Relaxed point defects in Mg2Pd2Si (Immm)

Each is one defect in a periodic cell, named by the atoms that it adds and removes. Nearby atoms may have rearranged, and its site needn't be the most stable one. Unless it was free, the lattice is the bulk crystal's, which may come from another functional.

One Mg vacancy (Mg23Pd24Si12), relaxed in r2SCAN:
59
Lattice="-8.0053 5.4023 0 -16.0106 0 0 0 0 11.7927" pbc="T T T"
Si -8.163 0.008 0
Pd -4.025 1.35 0
Pd -12.011 1.351 0
Mg -17.512 2.701 0
Mg -9.581 2.701 0
Mg -6.482 2.701 0
Pd -20.036 4.052 0
Pd -12.011 4.051 0
Si -8.163 5.395 0
Mg -13.579 0.02 1.926
Mg -13.579 5.382 1.926
Mg -10.492 0.001 1.966
Pd -16.043 1.355 1.953
Pd -8.025 1.353 1.962
Si -19.985 2.701 1.963
Si -12.072 2.701 1.953
Pd -16.043 4.047 1.953
Pd -8.025 4.049 1.962
Mg -10.492 5.402 1.966
Si -15.963 0.016 3.916
Pd -4.028 1.349 3.93
Pd -12.036 1.35 3.923
Mg -17.568 2.701 3.924
Mg -14.506 2.701 3.934
Mg -9.57 2.701 3.918
Mg -6.497 2.701 3.919
Pd -20.038 4.053 3.93
Pd -12.036 4.052 3.923
Si -15.963 5.387 3.916
Mg -13.567 0.005 5.896
Mg -10.491 0 5.896
Mg -2.485 0 5.896
Pd -8.032 1.349 5.896
Pd -16.041 1.35 5.896
Si -12.067 2.701 5.896
Si -4.119 2.701 5.896
Pd -16.041 4.052 5.896
Pd -8.032 4.053 5.896
Mg -13.567 5.398 5.896
Si -15.963 0.016 7.877
Pd -4.028 1.349 7.862
Pd -12.036 1.35 7.869
Mg -17.568 2.701 7.869
Mg -14.506 2.701 7.858
Mg -9.57 2.701 7.874
Mg -6.497 2.701 7.874
Pd -20.038 4.053 7.862
Pd -12.036 4.052 7.869
Si -15.963 5.387 7.877
Mg -10.492 0.001 9.827
Pd -16.043 1.355 9.839
Pd -8.025 1.353 9.83
Si -19.985 2.701 9.829
Si -12.072 2.701 9.84
Pd -16.043 4.047 9.839
Pd -8.025 4.049 9.83
Mg -10.492 5.402 9.827
Mg -13.579 0.02 9.867
Mg -13.579 5.382 9.867

One Pd vacancy (Mg24Pd23Si12), relaxed in r2SCAN:
59
Lattice="-8.0053 5.4023 0 -16.0106 0 0 0 0 11.7927" pbc="T T T"
Si -8.005 0.08 0.02
Pd -12.048 1.367 0.014
Pd -3.962 1.367 0.014
Mg -17.535 2.725 0.04
Mg -14.486 2.725 0.04
Mg -10.464 0.059 1.965
Mg -5.547 0.059 1.965
Pd -8.005 1.443 1.965
Si -19.779 2.713 1.965
Si -12.242 2.713 1.965
Pd -16.011 4.094 1.965
Pd -8.005 4.162 1.965
Mg -21.581 5.342 1.965
Mg -10.441 5.342 1.965
Si -8.005 0.08 3.911
Pd -12.048 1.367 3.917
Pd -3.962 1.367 3.917
Mg -17.535 2.725 3.891
Mg -14.486 2.725 3.891
Pd -20.002 4.075 3.933
Pd -12.019 4.075 3.933
Mg -9.547 2.74 3.959
Mg -6.464 2.74 3.959
Si -8.005 5.282 3.972
Pd -16.011 1.379 5.772
Pd -16.011 4.07 5.847
Mg -13.558 0.035 5.893
Mg -10.479 0.019 5.888
Mg -5.532 0.019 5.888
Mg -2.453 0.035 5.893
Pd -8.005 1.366 5.923
Si -11.955 2.716 5.892
Si -4.056 2.716 5.892
Pd -8.005 4.07 6.072
Si -16.011 0.261 7.862
Pd -12.023 1.36 7.862
Pd -3.987 1.36 7.862
Mg -17.543 2.736 7.862
Mg -14.478 2.736 7.862
Mg -9.579 2.657 7.862
Mg -6.432 2.657 7.862
Pd -20.023 4.066 7.862
Pd -11.998 4.066 7.862
Si -16.011 5.343 7.862
Pd -8.005 4.07 9.651
Mg -13.558 0.035 9.831
Mg -10.479 0.019 9.835
Mg -5.532 0.019 9.835
Mg -2.453 0.035 9.831
Pd -8.005 1.366 9.8
Si -11.955 2.716 9.832
Si -4.056 2.716 9.832
Pd -16.011 4.07 9.876
Pd -16.011 1.379 9.952
Mg -9.547 2.74 11.764
Mg -6.464 2.74 11.764
Pd -20.002 4.075 11.79
Pd -12.019 4.075 11.79
Si -8.005 5.282 11.752

One Si vacancy (Mg24Pd24Si11), relaxed in r2SCAN:
59
Lattice="-8.0053 5.4023 0 -16.0106 0 0 0 0 11.7927" pbc="T T T"
Si -8.005 0 0
Pd -12.051 1.344 0
Pd -3.96 1.344 0
Mg -17.549 2.689 0
Mg -14.472 2.689 0
Mg -9.544 2.713 0
Mg -6.467 2.713 0
Pd -20.056 4.058 0
Pd -11.965 4.058 0
Mg -13.601 0 1.942
Mg -2.41 0 1.942
Pd -8.005 1.351 1.947
Pd -16.011 4.051 1.947
Mg -10.484 0 1.958
Mg -5.527 0 1.958
Pd -16.011 1.371 1.95
Si -12.008 2.701 1.962
Si -4.003 2.701 1.962
Pd -8.005 4.032 1.95
Si -8.005 0 3.923
Si 0 0 3.89
Pd -12.01 1.349 3.928
Pd -4.001 1.349 3.928
Mg -17.537 2.682 3.912
Mg -14.485 2.682 3.912
Mg -9.531 2.72 3.912
Mg -6.479 2.72 3.912
Pd -20.015 4.053 3.928
Pd -12.006 4.053 3.928
Mg -13.554 0 5.896
Mg -10.469 0 5.896
Mg -5.542 0 5.896
Mg -2.456 0 5.896
Pd -16.011 1.342 5.896
Pd -8.005 1.353 5.896
Si -12.008 2.701 5.896
Si -4.003 2.701 5.896
Pd -16.011 4.049 5.896
Pd -8.005 4.06 5.896
Si -8.005 0 7.87
Si 0 0 7.903
Pd -12.01 1.349 7.864
Pd -4.001 1.349 7.864
Mg -17.537 2.682 7.881
Mg -14.485 2.682 7.881
Mg -9.531 2.72 7.881
Mg -6.479 2.72 7.881
Pd -20.015 4.053 7.864
Pd -12.006 4.053 7.864
Mg -10.484 0 9.834
Mg -5.527 0 9.834
Pd -16.011 1.371 9.842
Pd -8.005 1.351 9.846
Si -12.008 2.701 9.83
Si -4.003 2.701 9.83
Pd -8.005 4.032 9.842
Pd -16.011 4.051 9.846
Mg -13.601 0 9.851
Mg -2.41 0 9.851
